Relaxed structures: Fm-3m CaF2(110) on C2/m Al2O3(100)

3 cells of CaF2(110) on 4 of Al2O3(100), with [001] along [001]; the film is strained by +3.4% and +0.9% in the plane and −1.7% along its normal. The learned potential PET-MAD placed the film on the substrate, for up to three pairs of terminations. DFT then relaxed up to 6 Å on each side of the interface, with the rest of the substrate held and the rest of the film rigid, and the same atoms of each slab alone.

The interface (64 Al, 30 Ca, 60 F and 96 O atoms), relaxed in r2SCAN+rVV10:
250
Lattice="0 5.6097 0 -11.6114 0 0 0 0 53.76" pbc="T T F"
O -10.16 1.139 6.809
O -7.257 1.139 6.809
O -4.354 1.139 6.809
O -1.451 1.139 6.809
O -10.161 4.311 6.834
O -7.258 4.311 6.834
O -4.355 4.311 6.834
O -1.452 4.311 6.834
Al -8.708 5.534 7.068
Al -5.805 5.534 7.068
Al -2.902 5.534 7.068
Al 0 5.534 7.068
Al -10.159 2.719 7.648
Al -7.256 2.719 7.648
Al -4.354 2.719 7.648
Al -1.451 2.719 7.648
O -8.708 2.703 8.663
O -5.805 2.703 8.663
O -2.902 2.703 8.663
O 0.001 2.703 8.663
O -8.708 5.559 8.887
O -5.805 5.559 8.887
O -2.902 5.559 8.887
O 0.001 5.559 8.887
Al -10.159 5.522 9.853
Al -7.256 5.522 9.853
Al -4.354 5.522 9.853
Al -1.451 5.522 9.853
Al -8.708 2.798 10.545
Al -5.805 2.798 10.545
Al -2.902 2.798 10.545
Al 0.001 2.798 10.545
O -10.159 3.965 10.637
O -7.256 3.965 10.637
O -4.354 3.965 10.637
O -1.451 3.965 10.637
O -10.159 1.454 10.742
O -7.256 1.454 10.742
O -4.353 1.454 10.742
O -1.451 1.454 10.742
O -8.709 2.636 12.491
O -5.806 2.636 12.491
O -2.903 2.636 12.491
O 0 2.636 12.491
O -8.709 0.106 12.619
O -5.806 0.106 12.619
O -2.903 0.106 12.619
O 0 0.106 12.619
Al -10.16 1.284 12.66
Al -7.257 1.284 12.66
Al -4.354 1.284 12.66
Al -1.451 1.284 12.66
Al -8.709 4.162 13.429
Al -5.806 4.162 13.429
Al -2.903 4.162 13.429
Al 0 4.162 13.429
O -10.16 4.113 14.41
O -7.257 4.113 14.41
O -4.354 4.113 14.41
O -1.451 4.113 14.41
O -10.16 1.406 14.519
O -7.257 1.406 14.519
O -4.354 1.406 14.519
O -1.451 1.406 14.519
Al -8.709 1.357 15.501
Al -5.806 1.357 15.501
Al -2.903 1.357 15.501
Al 0 1.357 15.501
Al -10.16 4.235 16.269
Al -7.257 4.235 16.269
Al -4.354 4.235 16.269
Al -1.451 4.235 16.269
O -8.709 5.413 16.311
O -5.806 5.413 16.311
O -2.903 5.413 16.311
O 0 5.413 16.311
O -8.709 2.883 16.439
O -5.806 2.883 16.439
O -2.903 2.883 16.439
O 0 2.883 16.439
O -10.16 4.061 18.192
O -7.257 4.061 18.192
O -4.354 4.061 18.192
O -1.451 4.061 18.192
O -10.16 1.531 18.32
O -7.257 1.531 18.32
O -4.354 1.531 18.32
O -1.451 1.531 18.32
Al -8.709 2.709 18.362
Al -5.806 2.709 18.362
Al -2.903 2.709 18.362
Al 0 2.709 18.362
Al -10.16 5.587 19.13
Al -7.257 5.587 19.13
Al -4.354 5.587 19.13
Al -1.451 5.587 19.13
O -8.709 5.538 20.112
O -5.806 5.538 20.112
O -2.903 5.538 20.112
O 0 5.538 20.112
O -8.709 2.831 20.221
O -5.806 2.831 20.221
O -2.903 2.831 20.221
O 0 2.831 20.221
Al -10.16 2.782 21.203
Al -7.257 2.782 21.203
Al -4.354 2.782 21.203
Al -1.451 2.782 21.203
Al -8.709 0.05 21.971
Al -5.806 0.05 21.971
Al -2.903 0.05 21.971
Al 0 0.05 21.971
O -10.16 1.228 22.013
O -7.257 1.228 22.013
O -4.354 1.228 22.013
O -1.451 1.228 22.013
O -10.16 4.308 22.141
O -7.257 4.308 22.141
O -4.354 4.308 22.141
O -1.451 4.308 22.141
O -8.692 5.483 23.882
O -5.801 5.493 23.922
O -2.907 5.493 23.922
O -0.017 5.483 23.882
O -8.692 2.966 23.992
O -0.016 2.966 23.992
Al -10.16 4.129 24.047
O -5.8 2.942 24.058
O -2.908 2.942 24.058
Al -7.244 4.134 24.069
Al -4.354 4.128 24.089
Al -1.465 4.134 24.069
Al -8.669 1.412 24.78
Al -0.039 1.412 24.78
Al -5.799 1.397 24.913
Al -2.909 1.397 24.913
O -10.16 1.377 25.683
O -7.283 1.373 25.859
O -4.354 1.358 25.911
O -1.425 1.373 25.859
O -7.259 4.247 25.935
O -1.45 4.247 25.935
O -10.16 4.256 25.886
O -4.354 4.241 25.958
Al -11.6 4.24 26.887
Al -8.72 4.24 26.887
Al -5.811 4.197 26.932
Al -2.898 4.197 26.932
Al -10.16 1.462 27.451
O -11.533 2.683 27.741
O -8.787 2.683 27.741
O -11.492 0.149 27.84
O -8.828 0.149 27.84
Al -4.354 1.435 27.827
Al -7.305 1.465 27.779
Al -1.404 1.465 27.779
O -5.831 2.667 27.825
O -2.877 2.667 27.825
O -5.87 0.105 27.874
O -2.839 0.105 27.874
F -7.444 1.411 29.631
F -1.265 1.411 29.631
F -4.354 1.184 29.715
Ca -10.161 4.914 29.856
Ca -6.196 5.136 30.118
Ca -2.514 5.136 30.118
F -4.355 3.967 30.177
F -8.16 4.135 30.232
F -0.55 4.135 30.232
F -10.16 0.943 31.371
Ca -8.166 2.376 31.732
Ca -0.543 2.376 31.732
Ca -4.355 2.364 31.828
F -10.161 3.628 31.831
F -6.229 0.903 31.896
F -2.481 0.903 31.896
F -6.264 3.655 31.945
F -2.446 3.655 31.946
F -8.302 0.939 33.61
F -0.407 0.939 33.61
F -4.355 0.925 33.74
F -8.236 3.753 33.706
F -0.474 3.753 33.706
Ca -10.16 5.102 33.673
Ca -6.289 5.123 33.743
Ca -2.42 5.123 33.743
F -4.355 3.765 33.751
F -10.16 0.926 35.582
F -6.29 0.926 35.582
F -2.419 0.926 35.582
Ca -8.225 2.318 35.582
Ca -4.355 2.318 35.582
Ca -0.484 2.318 35.582
F -10.16 3.71 35.582
F -6.29 3.71 35.582
F -2.42 3.71 35.582
F -8.225 0.905 37.468
F -4.355 0.905 37.468
F -0.484 0.905 37.468
F -8.225 3.731 37.468
F -4.355 3.731 37.468
F -0.484 3.731 37.468
Ca -10.161 5.123 37.468
Ca -6.29 5.123 37.468
Ca -2.42 5.123 37.468
F -10.16 0.926 39.354
F -6.29 0.926 39.354
F -2.419 0.926 39.354
Ca -8.225 2.318 39.354
Ca -4.355 2.318 39.354
Ca -0.484 2.318 39.354
F -10.16 3.71 39.354
F -6.29 3.71 39.354
F -2.42 3.71 39.354
F -8.225 0.905 41.24
F -4.355 0.905 41.24
F -0.484 0.905 41.24
F -8.225 3.731 41.24
F -4.355 3.731 41.24
F -0.484 3.731 41.24
Ca -10.161 5.123 41.24
Ca -6.29 5.123 41.24
Ca -2.42 5.123 41.24
F -10.16 0.925 43.135
F -6.289 0.925 43.135
F -2.419 0.925 43.135
Ca -8.226 2.318 43.094
Ca -4.355 2.318 43.094
Ca -0.484 2.318 43.094
F -10.16 3.711 43.134
F -6.289 3.711 43.134
F -2.419 3.711 43.134
F -8.223 0.897 44.987
F -4.352 0.897 44.987
F -0.482 0.897 44.987
F -8.222 3.741 44.984
F -4.352 3.741 44.984
F -0.481 3.741 44.984
Ca -10.159 5.124 45.102
Ca -6.289 5.124 45.102
Ca -2.418 5.124 45.102
Ca -8.223 2.319 46.72
Ca -4.353 2.319 46.72
Ca -0.482 2.319 46.72
F -10.158 1.018 46.916
F -6.288 1.018 46.916
F -2.417 1.018 46.916
F -10.157 3.622 46.908
F -6.287 3.622 46.908
F -2.416 3.622 46.908

The strained slab of Fm-3m CaF2(110) alone (30 Ca and 60 F atoms), relaxed in r2SCAN+rVV10:
90
Lattice="0 5.6097 0 -11.6114 0 0 0 0 30.24" pbc="T T F"
F -0.485 0.85 6.637
F -8.225 0.851 6.636
F -4.355 0.851 6.636
F -8.226 3.848 6.636
F -4.356 3.847 6.635
F -0.485 3.849 6.636
Ca -10.161 5.154 6.809
Ca -6.29 5.154 6.808
Ca -2.421 5.154 6.808
Ca -8.226 2.349 8.436
Ca -4.356 2.349 8.436
Ca -0.485 2.349 8.436
F -10.161 0.965 8.547
F -6.291 0.965 8.547
F -2.42 0.965 8.547
F -10.161 3.733 8.547
F -6.291 3.733 8.546
F -2.42 3.733 8.546
F -8.227 0.937 10.4
F -4.356 0.937 10.4
F -0.486 0.937 10.4
F -8.227 3.76 10.4
F -4.356 3.76 10.4
F -0.486 3.76 10.4
Ca -10.162 5.154 10.437
Ca -6.292 5.153 10.437
Ca -2.421 5.153 10.437
F -10.162 0.956 12.292
F -6.292 0.956 12.292
F -2.422 0.956 12.292
Ca -8.228 2.348 12.292
Ca -4.357 2.348 12.292
Ca -0.487 2.348 12.292
F -10.163 3.74 12.292
F -6.292 3.74 12.292
F -2.422 3.74 12.292
F -8.227 0.935 14.178
F -4.357 0.935 14.178
F -0.486 0.935 14.178
F -8.227 3.761 14.178
F -4.357 3.761 14.178
F -0.486 3.761 14.178
Ca -10.163 5.153 14.178
Ca -6.292 5.153 14.178
Ca -2.422 5.153 14.178
F -10.162 0.956 16.064
F -6.292 0.956 16.064
F -2.422 0.956 16.064
Ca -8.228 2.348 16.064
Ca -4.357 2.348 16.064
Ca -0.487 2.348 16.064
F -10.163 3.74 16.064
F -6.292 3.74 16.064
F -2.422 3.74 16.064
F -8.227 0.935 17.95
F -4.357 0.935 17.95
F -0.486 0.935 17.95
F -8.227 3.761 17.95
F -4.357 3.761 17.95
F -0.486 3.761 17.95
Ca -10.163 5.153 17.95
Ca -6.292 5.153 17.95
Ca -2.422 5.153 17.95
F -10.162 0.955 19.845
F -6.291 0.955 19.845
F -2.421 0.955 19.845
Ca -8.228 2.348 19.804
Ca -4.357 2.348 19.804
Ca -0.487 2.348 19.804
F -10.162 3.741 19.844
F -6.292 3.741 19.844
F -2.421 3.741 19.844
F -8.225 0.927 21.696
F -4.354 0.927 21.696
F -0.484 0.927 21.696
F -8.224 3.771 21.694
F -4.354 3.771 21.694
F -0.483 3.771 21.694
Ca -10.161 5.154 21.812
Ca -6.291 5.154 21.812
Ca -2.42 5.154 21.812
Ca -8.225 2.349 23.429
Ca -4.355 2.349 23.429
Ca -0.484 2.349 23.429
F -10.16 1.048 23.626
F -6.29 1.048 23.626
F -2.419 1.048 23.626
F -10.159 3.652 23.618
F -6.289 3.652 23.618
F -2.418 3.652 23.618
